Relaxed point defects in MgSnCu2Se4 (I-42m)

Each is one defect in a periodic cell, named by the atoms that it adds and removes. Nearby atoms may have rearranged, and its site needn't be the most stable one. Unless it was free, the lattice is the bulk crystal's, which may come from another functional.

One Se vacancy (Cu12Mg6Se23Sn6, charge -2), relaxed in r2SCAN+rVV10:
47
Lattice="2.8867 -8.66 -5.6858 2.8867 8.66 -5.6858 8.66 -2.8867 5.6858" pbc="T T T"
Cu 5.789 -2.95 -8.502
Cu 8.961 -0.276 -8.263
Cu 5.435 3.164 -8.228
Se 7.201 -1.424 -7.287
Se 4.267 1.408 -7.257
Se 4.392 -4.385 -7.186
Mg 2.916 -2.919 -5.739
Mg 8.627 -2.921 -5.728
Mg 2.91 2.932 -5.678
Sn 5.773 0.011 -5.643
Mg 8.631 2.854 -5.602
Mg 3.038 -8.519 -5.498
Sn 5.396 -6.154 -5.437
Se 7.132 -4.412 -4.354
Se 10.068 -1.455 -4.179
Se 13.081 -4.287 -4.078
Se 4.298 -1.465 -4.119
Se 4.365 4.341 -4.132
Se 7.183 1.459 -4.024
Cu 8.607 -5.727 -3.006
Cu 5.819 -2.955 -2.977
Cu 11.49 -2.911 -2.92
Cu 2.908 0.04 -2.843
Cu 8.683 -0.024 -2.833
Cu 5.728 2.938 -2.72
Se 7.02 -6.997 -1.712
Se 4.526 -4.565 -1.722
Se 10.084 -4.38 -1.61
Se 7.191 -1.486 -1.598
Se 10.132 1.455 -1.578
Se 7.275 4.379 -1.587
Se 1.343 -1.238 -1.528
Se 4.275 1.483 -1.491
Sn 8.62 -8.634 -0.221
Sn 2.939 -2.925 -0.209
Sn 8.682 -2.894 -0.045
Mg 5.779 0.035 -0.049
Sn 8.704 2.927 0.014
Se 10.074 -7.152 1.516
Se 7.235 -4.32 1.527
Se 4.413 -1.457 1.514
Se 10.126 -1.431 1.503
Se 7.232 1.434 1.554
Cu 8.725 0.026 2.841
Cu 8.703 -5.699 2.889
Cu 5.873 -2.834 2.869
Se 7.451 -1.548 4.149

One Sn vacancy (Cu12Mg6Se24Sn5, charge -4), relaxed in r2SCAN+rVV10:
47
Lattice="2.8867 -8.66 -5.6858 2.8867 8.66 -5.6858 8.66 -2.8867 5.6858" pbc="T T T"
Mg 5.774 0.003 -11.243
Cu 8.622 -0.11 -8.456
Cu 5.888 -2.82 -8.442
Cu 5.648 2.881 -8.419
Se 4.334 -4.309 -7.254
Se 7.114 -1.317 -7.134
Se 4.462 1.328 -7.127
Mg 8.548 -2.769 -5.808
Mg 3.016 2.76 -5.785
Sn 5.772 -5.786 -5.691
Sn 11.54 0.029 -5.654
Sn 5.787 5.724 -5.678
Mg 3.007 -2.749 -5.634
Mg 8.53 2.738 -5.601
Se 7.088 1.3 -4.254
Se 10.081 -1.447 -4.154
Se 4.418 -1.332 -4.235
Se 4.342 -7.172 -4.051
Se 7.211 -4.303 -4.149
Se 4.309 4.321 -4.129
Se 12.961 -4.337 -4.035
Cu 5.884 2.842 -2.975
Cu 8.65 -5.753 -2.861
Cu 5.663 -2.825 -2.932
Cu 2.933 -0.107 -2.903
Cu 8.604 0.091 -2.942
Cu 11.598 -2.736 -2.77
Cu 11.559 2.872 -2.813
Cu 8.659 5.757 -2.838
Se 7.222 -7.216 -1.578
Se 4.362 -4.345 -1.552
Se 10.111 -4.313 -1.576
Se 7.244 -1.474 -1.631
Se 4.317 1.47 -1.633
Se 10.123 -10.12 -1.522
Se 1.423 -1.42 -1.488
Se 10.124 1.388 -1.539
Se 7.184 4.333 -1.547
Mg 5.783 0 -0.128
Sn 8.65 -2.895 0.002
Sn 8.705 2.911 -0.025
Se 10.15 -7.16 1.52
Se 7.193 -4.384 1.547
Se 4.372 -1.418 1.508
Se 7.202 1.436 1.503
Se 10.113 -1.452 1.562
Cu 8.669 0.002 2.833

One Sn vacancy (Cu12Mg6Se24Sn5, charge -3, atomic moments summing to 0.8 μB), relaxed in r2SCAN+rVV10:
47
Lattice="2.8867 -8.66 -5.6858 2.8867 8.66 -5.6858 8.66 -2.8867 5.6858" pbc="T T T"
Mg 5.773 0.006 -11.261
Cu 5.884 -2.825 -8.472
Cu 8.607 -0.099 -8.472
Cu 5.661 2.877 -8.437
Se 4.331 -4.31 -7.256
Se 7.105 -1.324 -7.168
Se 4.464 1.332 -7.158
Mg 8.535 -2.755 -5.764
Sn 5.785 -5.774 -5.708
Mg 3.019 2.747 -5.748
Sn 5.784 5.741 -5.675
Mg 3.009 -2.755 -5.623
Mg 8.543 2.76 -5.596
Se 4.44 -1.307 -4.266
Se 7.095 1.297 -4.27
Se 4.351 -7.161 -4.081
Se 12.95 -4.352 -4.07
Se 7.197 -4.3 -4.139
Se 10.089 -1.434 -4.128
Se 4.336 4.311 -4.109
Cu 5.917 2.831 -2.955
Cu 8.642 -5.753 -2.864
Cu 5.641 -2.817 -2.939
Cu 2.944 -0.122 -2.904
Cu 8.599 0.098 -2.933
Cu 11.606 -2.753 -2.773
Cu 11.557 2.869 -2.812
Cu 8.661 5.753 -2.837
Se 7.217 -7.215 -1.57
Se 10.108 -4.323 -1.572
Se 7.234 -1.477 -1.624
Se 4.321 1.463 -1.633
Se 10.117 -10.115 -1.524
Se 4.353 -4.332 -1.547
Se 1.426 -1.424 -1.494
Se 10.134 1.383 -1.532
Se 7.18 4.349 -1.531
Mg 5.774 -0.005 -0.112
Sn 8.656 -8.628 0.026
Sn 8.649 -2.894 -0.002
Sn 8.683 2.891 -0.029
Se 10.146 -7.168 1.535
Se 4.36 -1.42 1.531
Se 7.196 1.432 1.515
Se 7.203 -4.373 1.554
Se 10.113 -1.466 1.57
Cu 8.669 -0.001 2.832

One interstitial Se atom (Cu12Mg6Se25Sn6, charge -2), loosely relaxed in r2SCAN+rVV10:
49
Lattice="2.8867 -8.66 -5.6858 2.8867 8.66 -5.6858 8.66 -2.8867 5.6858" pbc="T T T"
Cu 5.858 -2.972 -8.466
Cu 5.745 2.861 -8.512
Se 4.397 -4.434 -7.262
Se 7.246 -1.379 -7.281
Se 4.262 1.571 -7.13
Mg 8.66 -2.932 -5.895
Sn 5.839 -5.84 -5.668
Sn 5.744 0.024 -5.731
Sn 5.809 5.781 -5.637
Mg 2.99 8.553 -5.592
Mg 8.624 2.877 -5.536
Sn 10.76 -5.021 -4.847
Se 10.186 -1.622 -4.264
Se 7.193 -4.281 -4.177
Se 4.346 -1.506 -4.188
Se 4.32 4.293 -4.164
Se 4.366 -7.208 -4.086
Se 7.18 1.35 -4.081
Se 13.194 -4.304 -3.993
Se 9.788 -7.68 -3.562
Cu 8.702 -0.219 -3.08
Cu 5.882 -8.641 -2.851
Cu 8.625 -5.703 -2.884
Cu 2.985 -0.058 -2.854
Cu 5.7 -2.963 -2.823
Cu 11.693 -2.851 -2.779
Cu 5.796 2.89 -2.835
Se 10.235 1.296 -2.008
Se 7.253 4.411 -1.765
Se 7.267 -1.576 -1.676
Se 10.138 -4.32 -1.57
Se 1.511 -1.46 -1.571
Se 4.409 1.407 -1.561
Se 4.328 -4.395 -1.504
Se 10.11 -10.337 -1.406
Se 7.168 -7.164 -1.44
Mg 11.594 -5.824 -0.102
Mg 6.124 0.116 -0.106
Sn 8.693 -8.698 -0.026
Sn 8.716 -2.888 0.009
Mg 11.3 0.18 -0.01
Se 8.646 1.295 -0.008
Se 4.415 -1.296 1.396
Se 10.172 -7.222 1.491
Se 7.236 -4.263 1.573
Se 10.172 -1.51 1.616
Cu 8.756 -5.702 2.747
Cu 5.742 -2.756 2.699
Cu 8.729 -0.278 3.095

One interstitial Se atom (Cu12Mg6Se25Sn6, charge -1, atomic moments summing to 0.8 μB), loosely relaxed in r2SCAN+rVV10:
49
Lattice="2.8867 -8.66 -5.6858 2.8867 8.66 -5.6858 8.66 -2.8867 5.6858" pbc="T T T"
Mg 5.805 -0.1 -11.263
Cu 5.85 -2.954 -8.467
Cu 5.754 2.848 -8.505
Se 7.198 -1.328 -7.301
Se 4.419 -4.423 -7.232
Se 4.255 1.577 -7.134
Mg 8.567 -2.87 -5.874
Mg 2.95 -2.933 -5.755
Sn 5.833 -5.863 -5.659
Sn 5.715 0.045 -5.711
Mg 8.63 2.878 -5.555
Sn 10.795 -5.146 -4.929
Se 10.193 -1.655 -4.296
Se 7.197 -4.293 -4.168
Se 4.355 -1.505 -4.159
Se 4.32 4.314 -4.156
Se 4.349 -7.226 -4.088
Se 7.185 1.365 -4.084
Se 13.095 -4.331 -3.966
Se 9.892 -7.582 -3.591
Cu 8.694 -0.255 -3.139
Cu 5.898 -8.627 -2.859
Cu 8.698 -5.654 -2.896
Cu 5.714 -2.972 -2.811
Cu 2.98 -0.072 -2.827
Cu 5.764 2.875 -2.841
Cu 11.649 -2.851 -2.742
Se 10.295 1.248 -2.109
Se 7.264 -1.567 -1.674
Se 7.157 4.412 -1.7
Se 7.19 -7.144 -1.468
Se 4.322 -4.39 -1.506
Se 10.142 -4.301 -1.51
Se 1.485 -1.444 -1.532
Se 4.411 1.386 -1.538
Se 10.111 -10.28 -1.438
Se 8.757 1.268 -0.174
Mg 6.106 0.086 -0.069
Sn 8.682 -8.682 -0.029
Sn 2.925 -2.878 0.037
Sn 8.684 -2.866 0.031
Mg 11.319 0.186 -0.019
Se 4.418 -1.342 1.444
Se 10.186 -7.242 1.493
Se 7.234 -4.279 1.59
Se 10.193 -1.512 1.612
Cu 8.806 -5.688 2.726
Cu 5.732 -2.811 2.78
Cu 8.77 -0.257 3.074

One interstitial Mg atom (Cu12Mg7Se24Sn6, charge +1, atomic moments summing to 0.7 μB), loosely relaxed in r2SCAN+rVV10:
49
Lattice="2.8867 -8.66 -5.6858 2.8867 8.66 -5.6858 8.66 -2.8867 5.6858" pbc="T T T"
Cu 5.789 -2.838 -8.494
Se 4.347 -4.291 -7.263
Se 7.236 -1.415 -7.225
Se 4.39 1.446 -7.249
Mg 2.944 -8.571 -5.721
Sn 5.775 -5.721 -5.688
Mg 2.918 -2.924 -5.675
Sn 5.78 -0.013 -5.653
Mg 8.624 2.849 -5.673
Mg 8.651 -2.818 -5.634
Mg 3.129 2.887 -5.612
Se 4.357 -7.173 -4.118
Se 7.247 -4.315 -4.113
Se 13.099 -4.238 -4.109
Se 4.293 -1.429 -4.115
Se 10.125 -1.409 -4.084
Se 7.21 1.435 -4.099
Se 4.389 4.423 -4.074
Cu 5.725 -2.913 -2.921
Cu 11.602 -2.847 -2.862
Cu 5.818 2.928 -2.876
Cu 5.765 -8.626 -2.83
Cu 2.929 -5.752 -2.817
Cu 8.623 -5.76 -2.79
Cu 8.656 0.012 -2.816
Cu 8.646 5.818 -2.798
Cu 2.927 -0.02 -2.75
Se 10.296 -4.479 -1.71
Se 10.111 -10.06 -1.575
Se 1.434 -1.441 -1.556
Se 4.312 1.539 -1.613
Se 7.16 4.406 -1.552
Se 7.22 -7.211 -1.55
Se 4.355 -4.309 -1.543
Se 7.133 -1.414 -1.538
Se 10.131 1.446 -1.438
Mg 5.561 0.031 -0.06
Sn 8.673 -8.637 0.02
Sn 8.648 -3.252 -0.015
Sn 2.924 -2.846 0.006
Mg 8.661 -0.1 0.004
Sn 8.695 3.129 0.01
Se 10.168 -1.436 1.527
Se 7.229 1.468 1.452
Se 10.132 -7.222 1.593
Se 4.328 -1.405 1.606
Se 7.052 -4.476 1.73
Cu 8.713 -5.769 2.806
Cu 8.696 0.023 2.839

One interstitial Sn atom (Cu12Mg6Se24Sn7, charge +2), loosely relaxed in r2SCAN+rVV10:
49
Lattice="2.8867 -8.66 -5.6858 2.8867 8.66 -5.6858 8.66 -2.8867 5.6858" pbc="T T T"
Cu 5.867 -2.837 -8.394
Se 4.423 1.35 -7.369
Se 7.262 -1.389 -7.206
Se 4.283 -4.308 -6.98
Mg 2.918 -8.655 -5.666
Sn 11.523 0.019 -5.651
Sn 5.871 -5.83 -5.58
Mg 8.612 -2.839 -5.619
Sn 5.764 -0.004 -5.649
Se 4.395 4.308 -4.216
Se 4.329 -7.203 -4.102
Se 7.22 -4.3 -4.058
Se 12.908 -4.296 -4.145
Se 4.343 -1.416 -4.064
Se 10.101 -1.44 -4.095
Se 7.233 1.441 -4.135
Cu 2.916 -5.732 -2.851
Cu 8.665 0 -2.854
Cu 5.789 2.857 -2.902
Cu 5.777 -8.629 -2.848
Cu 5.782 -2.858 -2.804
Cu 11.486 -2.905 -2.828
Cu 8.608 -5.735 -2.744
Cu 2.915 -0.024 -2.747
Se 7.042 4.497 -1.705
Se 4.341 -4.318 -1.579
Se 1.411 -1.44 -1.569
Se 7.216 -1.406 -1.565
Se 4.346 1.481 -1.581
Se 10.024 1.524 -1.643
Se 9.997 -10.205 -1.496
Se 7.208 -7.229 -1.548
Se 10.084 -4.312 -1.517
Mg 11.644 -0.105 -0.268
Sn 8.47 3.087 -0.2
Sn 2.942 -2.821 -0.058
Mg 5.756 -5.772 -0.023
Sn 8.565 -2.91 -0.014
Mg 5.788 0.032 -0.023
Mg 11.436 -5.66 0.154
Se 10.142 -1.559 1.543
Se 4.312 -1.359 1.524
Se 10.072 -7.229 1.618
Se 7.165 -4.334 1.57
Sn 10.101 1.353 1.621
Se 7.146 1.575 1.559
Cu 5.715 -2.846 2.727
Cu 8.64 -5.757 2.819
Cu 8.602 -0.177 3.053

One interstitial Sn atom (Cu12Mg6Se24Sn7, charge +1, atomic moments summing to 0.7 μB), relaxed in r2SCAN+rVV10:
49
Lattice="2.8867 -8.66 -5.6858 2.8867 8.66 -5.6858 8.66 -2.8867 5.6858" pbc="T T T"
Mg 5.815 -0.02 -11.336
Cu 8.655 0.01 -8.516
Cu 5.828 -2.853 -8.387
Se 4.43 1.362 -7.353
Se 7.248 -1.409 -7.189
Se 4.314 -4.338 -7.005
Sn 5.779 0.005 -5.651
Sn 11.538 -0.008 -5.651
Mg 8.634 2.885 -5.662
Sn 5.879 -5.834 -5.575
Mg 2.829 -2.8 -5.567
Mg 8.601 -2.832 -5.595
Se 4.339 4.306 -4.244
Se 4.338 -7.214 -4.097
Se 12.974 -4.287 -4.114
Se 10.128 -1.468 -4.091
Se 4.347 -1.414 -4.067
Se 7.227 1.436 -4.095
Se 9.982 -7.195 -4.019
Se 7.234 -4.318 -4.029
Cu 2.925 -5.734 -2.852
Cu 5.773 2.886 -2.904
Cu 5.78 -2.863 -2.799
Cu 11.52 -2.929 -2.814
Cu 2.916 -0.009 -2.762
Cu 8.691 -0.021 -2.847
Cu 8.606 -5.764 -2.696
Se 6.904 4.678 -1.83
Se 10.119 1.453 -1.663
Se 4.346 -4.325 -1.555
Se 1.427 -1.441 -1.577
Se 7.236 -1.425 -1.556
Se 4.363 1.481 -1.58
Se 10.029 -10.213 -1.489
Se 7.179 -7.247 -1.499
Se 10.094 -4.322 -1.508
Sn 8.349 3.15 -0.322
Mg 11.632 -0.131 -0.245
Sn 8.597 -2.911 0.016
Sn 2.919 -2.84 -0.043
Mg 5.817 0.038 -0.025
Se 4.301 -1.331 1.479
Sn 9.997 1.466 1.492
Se 10.106 -7.232 1.582
Se 7.177 -4.332 1.591
Se 10.134 -1.528 1.557
Cu 5.734 -2.796 2.697
Cu 8.673 -5.775 2.806
Cu 8.582 -0.106 3.052

Se in place of one Cu atom (Cu11Mg6Se25Sn6, charge +3), loosely relaxed in r2SCAN+rVV10:
48
Lattice="2.8867 -8.66 -5.6858 2.8867 8.66 -5.6858 8.66 -2.8867 5.6858" pbc="T T T"
Cu 5.751 -2.961 -8.558
Cu 8.835 -0.162 -8.388
Se 7.193 -1.503 -7.294
Se 4.145 1.258 -7.272
Se 4.309 -4.365 -7.246
Sn 5.842 -5.732 -5.742
Mg 2.93 -2.857 -5.712
Mg 8.67 -2.884 -5.707
Sn 5.832 -0.034 -5.699
Sn 11.556 -0.011 -5.653
Sn 5.715 5.809 -5.643
Se 4.323 -1.389 -4.151
Se 4.587 -7.457 -4.112
Se 12.964 -4.394 -4.122
Se 7.254 -4.345 -4.118
Se 10.067 -1.418 -4.12
Se 7.185 1.485 -4.146
Se 4.328 4.286 -4.146
Cu 5.897 -2.756 -2.981
Se 3.046 -5.839 -2.853
Cu 11.421 -2.995 -2.937
Cu 2.871 0.015 -2.863
Cu 8.623 0.036 -2.879
Cu 8.656 -5.789 -2.825
Cu 5.755 2.882 -2.827
Cu 11.39 3.017 -2.74
Cu 8.669 5.799 -2.727
Se 4.524 -4.131 -1.6
Se 1.457 -1.413 -1.572
Se 7.228 -1.409 -1.561
Se 4.323 1.423 -1.591
Se 10.024 1.459 -1.552
Se 7.195 4.32 -1.567
Se 10.144 -10.07 -1.516
Se 7.247 -7.217 -1.523
Se 10.066 -4.352 -1.542
Mg 5.812 -5.786 0.022
Sn 8.662 -2.859 0.018
Mg 5.767 0.021 -0.011
Mg 11.476 0.033 -0.015
Sn 8.576 2.869 0.023
Mg 11.492 5.71 0.005
Se 4.399 -1.497 1.55
Se 9.915 -6.956 1.585
Se 7.157 -4.261 1.568
Se 10.106 -1.437 1.564
Se 7.183 1.418 1.591
Cu 8.664 -0.006 2.809

Se in place of one Cu atom (Cu11Mg6Se25Sn6, charge +1), loosely relaxed in r2SCAN+rVV10:
48
Lattice="2.8867 -8.66 -5.6858 2.8867 8.66 -5.6858 8.66 -2.8867 5.6858" pbc="T T T"
Cu 5.735 -2.901 -8.568
Cu 8.766 -0.144 -8.512
Se 6.345 2.529 -7.878
Se 4.267 -4.3 -7.284
Se 7.183 -1.468 -7.286
Se 4.17 1.267 -7.186
Sn 5.751 -5.678 -5.735
Mg 8.659 -2.875 -5.727
Mg 14.319 -2.882 -5.733
Sn 5.774 -0.081 -5.637
Mg 8.631 2.818 -5.644
Sn 5.704 5.872 -5.64
Se 4.506 -7.404 -4.21
Se 12.953 -4.345 -4.15
Se 10.052 -1.39 -4.174
Se 7.237 -4.324 -4.141
Se 4.256 -1.474 -4.126
Se 7.137 1.444 -4.084
Se 4.315 4.326 -4.145
Cu 11.434 -2.914 -2.97
Cu 5.929 -2.724 -2.982
Cu 2.854 0.002 -2.858
Cu 8.68 0.081 -2.854
Cu 8.635 -5.794 -2.829
Cu 5.721 2.895 -2.81
Cu 8.706 5.711 -2.831
Se 10.064 -10.07 -1.59
Se 7.167 -7.215 -1.585
Se 10.048 -4.296 -1.596
Se 1.404 -1.411 -1.575
Se 7.246 -1.346 -1.555
Se 4.258 1.461 -1.564
Se 10.128 1.494 -1.592
Se 7.201 4.324 -1.582
Se 4.637 -3.999 -1.379
Sn 8.644 -8.607 -0.025
Mg 11.442 -5.772 -0.027
Sn 8.613 -2.876 -0.002
Mg 5.733 0.042 -0.014
Mg 11.478 0.035 -0.002
Sn 8.624 2.867 -0.026
Se 10.097 -7.255 1.52
Se 10.077 -1.441 1.548
Se 7.233 -4.359 1.564
Se 4.409 -1.493 1.567
Se 7.187 1.449 1.555
Cu 8.728 -5.776 2.759
Cu 8.642 0.004 2.809

Se in place of one Mg atom (Cu12Mg5Se25Sn6, charge +2), loosely relaxed in r2SCAN+rVV10:
48
Lattice="2.8867 -8.66 -5.6858 2.8867 8.66 -5.6858 8.66 -2.8867 5.6858" pbc="T T T"
Se 5.77 -0.028 -11.349
Cu 5.786 -2.91 -8.477
Cu 8.653 0.014 -8.488
Cu 5.737 2.884 -8.475
Se 4.298 -4.344 -7.255
Se 7.201 -1.436 -7.211
Se 4.313 1.427 -7.216
Sn 5.767 -5.781 -5.724
Mg 8.639 -2.911 -5.675
Sn 11.525 -0.017 -5.676
Sn 5.773 0.014 -5.648
Sn 5.78 5.742 -5.646
Se 7.172 -4.364 -4.119
Se 4.347 -1.468 -4.114
Se 10.096 -1.459 -4.119
Se 7.226 1.452 -4.113
Se 4.326 4.325 -4.098
Se 4.303 -7.208 -4.002
Se 12.965 -4.367 -3.959
Cu 8.629 -5.767 -2.862
Cu 2.896 -0.027 -2.876
Cu 8.669 0.004 -2.851
Cu 5.804 -2.899 -2.827
Cu 11.518 -2.892 -2.805
Cu 5.782 2.876 -2.834
Se 10.083 -10.037 -1.717
Se 1.487 -1.505 -1.688
Se 7.23 -7.216 -1.571
Se 4.322 -4.318 -1.58
Se 10.076 -4.35 -1.57
Se 7.23 -1.438 -1.574
Se 4.322 1.425 -1.575
Se 10.122 1.449 -1.584
Se 7.222 4.345 -1.57
Mg 5.767 -5.773 -0.009
Mg 11.548 -5.751 -0.012
Sn 8.661 -2.872 -0.021
Mg 5.801 0.011 -0.016
Mg 11.544 0.015 -0.002
Sn 8.681 2.892 -0.046
Se 10.122 -7.237 1.534
Se 7.219 -4.311 1.541
Se 10.118 -1.455 1.541
Se 7.224 1.494 1.549
Se 4.31 -1.402 1.557
Cu 8.673 0.02 2.75
Cu 8.674 -5.789 2.773
Cu 5.747 -2.851 2.811

Se in place of one Mg atom (Cu12Mg5Se25Sn6, charge -2), loosely relaxed in r2SCAN+rVV10:
48
Lattice="2.8867 -8.66 -5.6858 2.8867 8.66 -5.6858 8.66 -2.8867 5.6858" pbc="T T T"
Cu 5.706 -2.851 -8.62
Cu 5.824 2.942 -8.373
Cu 8.846 -0.178 -8.24
Se 4.293 -4.267 -7.33
Se 7.195 -1.554 -7.195
Se 4.316 1.391 -7.25
Sn 5.753 -0.054 -5.675
Mg 8.687 2.776 -5.69
Sn 5.473 -5.891 -5.639
Mg 8.697 -2.937 -5.638
Se 13.062 -4.284 -4.261
Se 7.165 -4.398 -4.212
Se 10.212 -1.461 -4.16
Se 4.292 -1.475 -4.106
Se 7.181 1.404 -4.099
Se 4.313 4.3 -4.142
Se 4.569 -7.218 -3.632
Cu 8.558 5.572 -3.032
Cu 11.591 -3.021 -2.893
Cu 5.813 -2.925 -2.897
Cu 8.709 -0.044 -2.898
Cu 8.551 -5.809 -2.843
Cu 2.808 -0.123 -2.779
Cu 5.687 2.821 -2.809
Cu 11.617 2.921 -2.738
Se 10.069 -4.364 -1.598
Se 7.22 -1.446 -1.586
Se 10.091 1.429 -1.569
Se 7.181 4.279 -1.585
Se 4.42 -4.302 -1.464
Se 4.186 1.428 -1.531
Se 7.364 -7.31 -1.389
Se 1.338 -1.374 -1.404
Sn 2.804 -2.869 -0.066
Mg 5.703 -0.01 -0.051
Se 11.515 -10.191 -0.034
Sn 9.045 -8.818 0.031
Mg 11.518 -5.788 -0.016
Sn 8.644 -2.918 -0.021
Mg 11.536 -0.019 -0.025
Sn 8.702 2.927 0.015
Se 7.137 1.499 1.446
Se 7.261 -4.437 1.523
Se 4.283 -1.488 1.507
Se 10.119 -1.49 1.534
Se 10.18 -7.149 1.696
Cu 8.69 0.119 2.631
Se 7.01 -1.36 3.577

Se in place of one Mg atom (Cu12Mg5Se25Sn6, charge -4), loosely relaxed in r2SCAN+rVV10:
48
Lattice="2.8867 -8.66 -5.6858 2.8867 8.66 -5.6858 8.66 -2.8867 5.6858" pbc="T T T"
Cu 5.603 -3.037 -8.571
Cu 8.955 -0.439 -8.171
Se 7.458 1.463 -8.186
Se 4.33 -4.525 -7.192
Se 7.25 -1.828 -7.203
Se 4.067 1.495 -7.225
Sn 5.975 0.16 -6.054
Mg 3.018 -2.93 -5.726
Sn 5.562 -6.341 -5.489
Mg 8.674 -3.062 -5.519
Se 2.673 -7.131 -4.802
Se 4.455 -1.306 -4.375
Se 7.288 1.509 -4.257
Se 13.002 -4.384 -4.202
Se 4.346 4.378 -4.22
Se 7.137 -4.477 -4.13
Se 10.133 -1.451 -4.145
Cu 5.742 -2.847 -3.037
Cu 5.842 2.939 -2.96
Cu 8.59 5.642 -3.026
Cu 8.581 -5.887 -2.852
Cu 2.823 -5.628 -2.929
Cu 11.524 -3.023 -2.899
Cu 2.94 -0.06 -2.943
Cu 8.685 0.064 -2.919
Se 4.435 1.444 -1.767
Se 7.263 -1.474 -1.691
Se 10.103 -4.458 -1.595
Se 4.186 -4.079 -1.611
Se 10.108 1.524 -1.608
Se 1.27 -1.081 -1.517
Se 7.218 4.308 -1.548
Se 7.525 -7.488 -1.404
Mg 5.707 -5.897 -0.435
Mg 5.761 -0.004 -0.213
Sn 8.678 -2.936 -0.101
Sn 2.671 -2.64 -0.136
Mg 11.443 0.067 0.035
Sn 9.086 -8.907 0.12
Sn 8.651 2.858 0.054
Se 7.083 -4.417 1.285
Se 4.365 -1.448 1.428
Se 10.05 -1.475 1.507
Se 7.142 1.343 1.475
Se 10.045 -6.914 1.635
Cu 8.567 -0.037 2.845
Cu 8.61 -5.463 2.863
Se 7.216 -1.685 3.882

Se in place of one Mg atom (Cu12Mg5Se25Sn6, charge -1, atomic moments summing to 0.7 μB), loosely relaxed in r2SCAN+rVV10:
48
Lattice="2.8867 -8.66 -5.6858 2.8867 8.66 -5.6858 8.66 -2.8867 5.6858" pbc="T T T"
Cu 5.741 -2.955 -8.542
Cu 8.759 -0.063 -8.38
Se 4.34 1.413 -7.259
Se 4.309 -4.383 -7.227
Se 7.196 -1.495 -7.228
Sn 5.686 5.77 -5.769
Mg 2.895 -2.907 -5.662
Mg 8.697 -2.879 -5.679
Sn 5.761 -0.029 -5.674
Mg 8.669 2.819 -5.678
Sn 5.751 -5.815 -5.609
Se 7.256 -4.339 -4.131
Se 13.052 -4.347 -4.109
Se 4.328 -1.463 -4.092
Se 10.174 -1.477 -4.121
Se 7.207 1.404 -4.103
Se 4.331 4.288 -4.146
Se 4.448 -7.22 -3.911
Cu 8.505 5.575 -3.091
Cu 5.813 -2.901 -2.853
Cu 8.698 -0.039 -2.875
Cu 8.609 -5.828 -2.797
Cu 2.952 -5.742 -2.756
Cu 11.572 -3.003 -2.849
Cu 2.836 -0.114 -2.767
Cu 5.741 2.833 -2.831
Se 10.098 -4.378 -1.55
Se 7.242 -1.45 -1.553
Se 10.094 1.44 -1.57
Se 7.192 4.3 -1.573
Se 4.401 -4.318 -1.501
Se 4.28 1.419 -1.546
Se 7.277 -7.271 -1.434
Se 1.348 -1.367 -1.419
Se 11.116 -10.449 -0.104
Sn 8.912 -8.787 0.045
Sn 8.67 -2.922 0.007
Mg 5.762 -0.006 -0.011
Mg 11.549 -0.014 -0.036
Sn 8.724 2.952 0.012
Se 7.266 -4.424 1.547
Se 4.247 -1.465 1.484
Se 10.163 -1.498 1.54
Se 7.204 1.512 1.491
Se 10.164 -7.171 1.663
Cu 8.713 0.043 2.663
Cu 8.746 -5.749 2.949
Se 6.889 -1.288 3.511

Se in place of one Mg atom (Cu12Mg5Se25Sn6, charge -5, atomic moments summing to 0.8 μB), loosely relaxed in r2SCAN+rVV10:
48
Lattice="2.8867 -8.66 -5.6858 2.8867 8.66 -5.6858 8.66 -2.8867 5.6858" pbc="T T T"
Cu 5.606 -3.062 -8.555
Cu 8.974 -0.451 -8.133
Se 7.557 1.501 -8.118
Se 4.321 -4.541 -7.175
Se 7.261 -1.854 -7.205
Se 4.067 1.51 -7.221
Sn 6.009 0.184 -6.09
Mg 3.016 -2.935 -5.702
Mg 8.664 -3.065 -5.498
Sn 5.508 -6.365 -5.44
Se 2.707 -7.118 -4.725
Se 4.469 -1.296 -4.391
Se 7.296 1.516 -4.262
Se 13.007 -4.391 -4.177
Se 10.155 -1.444 -4.191
Se 4.348 4.372 -4.23
Se 7.123 -4.489 -4.103
Cu 5.739 -2.825 -3.023
Cu 8.698 0.062 -2.951
Cu 5.838 2.925 -2.956
Cu 2.811 -5.602 -2.88
Cu 11.519 -3.004 -2.904
Cu 2.932 -0.075 -2.936
Cu 8.566 -5.911 -2.819
Se 4.411 1.448 -1.755
Se 7.271 -1.451 -1.678
Se 10.112 -4.455 -1.588
Se 4.209 -4.059 -1.567
Se 10.105 1.526 -1.612
Se 7.197 4.33 -1.564
Se 1.213 -1.026 -1.519
Se 7.574 -7.534 -1.359
Mg 5.748 -5.918 -0.44
Sn 2.634 -2.607 -0.173
Mg 5.746 0.004 -0.208
Sn 8.675 -2.939 -0.096
Mg 11.441 0.071 0.031
Sn 8.639 2.874 0.036
Sn 9.217 -8.973 0.064
Se 7.084 -4.443 1.261
Se 4.308 -1.43 1.397
Se 10.055 -1.47 1.508
Se 7.142 1.347 1.473
Se 10.048 -6.882 1.64
Cu 5.634 -3.049 2.544
Cu 8.604 -5.454 2.868
Cu 8.557 -0.047 2.851
Se 7.136 -1.726 3.726
